Relaxed structures: Fm-3m Mg2Ge(110) on I-42d ZnSnSb2(110)

2 cells of Mg2Ge(110) on 1 of ZnSnSb2(110), with [1-12] along [1-11]; the film is strained by −0.5% and −0.9% in the plane and +0.4% along its normal. The learned potential PET-MAD placed the film on the substrate, for up to three pairs of terminations. DFT then relaxed up to 6 Å on each side of the interface, with the rest of the substrate held and the rest of the film rigid, and the same atoms of each slab alone.

The interface (20 Ge, 40 Mg, 20 Sb, 10 Sn and 10 Zn atoms), relaxed in r2SCAN+rVV10:
100
Lattice="7.7172 0 0 -2.595 7.2678 0 0 0 56" pbc="T T F"
Sb 3.665 2.76 6.631
Sb -1.461 6.548 6.59
Zn 3.426 0.208 7.392
Sn 6.096 3.931 7.385
Zn -2.51 7.201 8.938
Sb 2.646 6.464 8.977
Sn 2.552 3.642 9.074
Sb -0.058 2.574 9.237
Sb -1.382 6.269 11.168
Sn 3.859 0 11.305
Zn -1.298 3.634 11.305
Sb 3.919 2.823 11.424
Sb 0.06 2.823 13.409
Sn 0 0 13.528
Zn 2.561 3.634 13.528
Sb 2.484 6.262 13.647
Sb 3.782 2.628 15.632
Zn 3.859 0 15.751
Sn -1.298 3.634 15.751
Sb -1.238 6.457 15.87
Sb 2.621 6.457 17.855
Zn 0 0 17.974
Sn 2.561 3.634 17.974
Sb -0.077 2.628 18.093
Sb -1.375 6.262 20.078
Sn 3.859 0 20.197
Zn -1.298 3.634 20.197
Sb 3.919 2.823 20.315
Sb 0.068 2.798 22.26
Zn 2.556 3.641 22.402
Sn -2.578 7.245 22.438
Sb 2.492 6.264 22.52
Sb 3.759 2.616 24.485
Sn 6.367 3.666 24.522
Zn 1.269 7.261 24.597
Sb -1.238 6.463 24.801
Sb -0.115 2.592 26.806
Sn 2.547 3.657 26.815
Sb 2.529 6.488 26.769
Zn 5.131 7.134 26.985
Mg 3.616 0.101 29.016
Mg 6.228 3.82 29.026
Ge 3.624 2.884 29.148
Ge -1.534 6.514 29.188
Mg 1.109 1.878 29.343
Mg 3.679 5.627 29.265
Mg 7.446 0.165 31.432
Mg 4.889 1.979 31.395
Ge -0.296 2.917 31.393
Mg 2.274 3.849 31.394
Mg -0.298 5.644 31.395
Ge 2.266 6.557 31.398
Mg 3.586 0.18 33.647
Mg 1.001 2.004 33.644
Ge 3.577 2.911 33.623
Mg 6.15 3.821 33.646
Mg 3.561 5.644 33.65
Ge -1.576 6.541 33.662
Mg 7.447 0.182 35.897
Mg 4.864 2.004 35.897
Ge -0.281 2.91 35.898
Mg 2.291 3.816 35.897
Mg -0.292 5.638 35.897
Ge 2.28 6.544 35.898
Mg 3.589 0.182 38.149
Mg 1.005 2.004 38.149
Ge 3.577 2.91 38.15
Mg 6.15 3.816 38.149
Mg 3.567 5.638 38.149
Ge -1.579 6.544 38.15
Mg 7.447 0.182 40.401
Mg 4.864 2.004 40.401
Ge -0.281 2.91 40.402
Mg 2.291 3.816 40.401
Mg -0.292 5.638 40.401
Ge 2.28 6.544 40.402
Mg 3.589 0.182 42.653
Mg 1.005 2.004 42.653
Ge 3.577 2.91 42.654
Mg 6.15 3.816 42.653
Mg 3.567 5.638 42.653
Ge -1.579 6.544 42.654
Mg 7.447 0.182 44.905
Mg 4.864 2.004 44.905
Ge -0.281 2.91 44.905
Mg 2.291 3.816 44.905
Mg -0.292 5.638 44.905
Ge 2.28 6.544 44.905
Mg 3.607 0.168 47.179
Mg 0.985 2.017 47.178
Ge 3.577 2.909 47.205
Mg 6.168 3.802 47.179
Mg 3.546 5.651 47.178
Ge -1.579 6.543 47.205
Mg 7.347 0.248 49.339
Mg 4.963 1.934 49.337
Mg 2.191 3.882 49.339
Mg -0.193 5.568 49.337
Ge -0.281 2.908 49.436
Ge 2.28 6.542 49.436

The strained slab of Fm-3m Mg2Ge(110) alone (20 Ge and 40 Mg atoms), relaxed in r2SCAN+rVV10:
60
Lattice="7.7172 0 0 -2.595 7.2678 0 0 0 33.6" pbc="T T F"
Ge 3.573 2.909 6.621
Ge -1.583 6.543 6.621
Mg 3.486 0.25 6.734
Mg 1.099 1.933 6.737
Mg 6.047 3.884 6.737
Mg 3.659 5.567 6.734
Mg 7.466 0.166 8.904
Mg 4.836 2.019 8.904
Ge -0.285 2.91 8.874
Mg 2.31 3.801 8.904
Mg -0.319 5.654 8.904
Ge 2.276 6.543 8.873
Mg 3.58 0.188 11.162
Mg 1.007 2.001 11.163
Ge 3.574 2.912 11.177
Mg 6.141 3.822 11.162
Mg 3.568 5.635 11.163
Ge -1.582 6.545 11.177
Mg 7.444 0.186 13.413
Mg 4.861 2.007 13.413
Ge -0.285 2.913 13.414
Mg 2.288 3.82 13.413
Mg -0.296 5.641 13.413
Ge 2.276 6.547 13.414
Mg 3.585 0.186 15.665
Mg 1.002 2.007 15.665
Ge 3.574 2.913 15.666
Mg 6.146 3.82 15.665
Mg 3.563 5.641 15.665
Ge -1.582 6.547 15.666
Mg 7.444 0.186 17.917
Mg 4.861 2.007 17.917
Ge -0.285 2.913 17.918
Mg 2.288 3.82 17.917
Mg -0.296 5.641 17.917
Ge 2.276 6.547 17.918
Mg 3.585 0.186 20.169
Mg 1.002 2.007 20.169
Ge 3.574 2.913 20.17
Mg 6.146 3.82 20.169
Mg 3.563 5.641 20.169
Ge -1.582 6.547 20.17
Mg 7.444 0.186 22.421
Mg 4.861 2.007 22.421
Ge -0.285 2.913 22.422
Mg 2.288 3.82 22.421
Mg -0.296 5.641 22.421
Ge 2.276 6.547 22.422
Mg 3.604 0.172 24.695
Mg 0.982 2.021 24.694
Ge 3.574 2.913 24.721
Mg 6.165 3.806 24.695
Mg 3.543 5.655 24.694
Ge -1.582 6.546 24.721
Mg 7.344 0.252 26.855
Mg 4.959 1.938 26.853
Mg 2.188 3.886 26.855
Mg -0.197 5.571 26.853
Ge -0.285 2.911 26.952
Ge 2.276 6.545 26.952
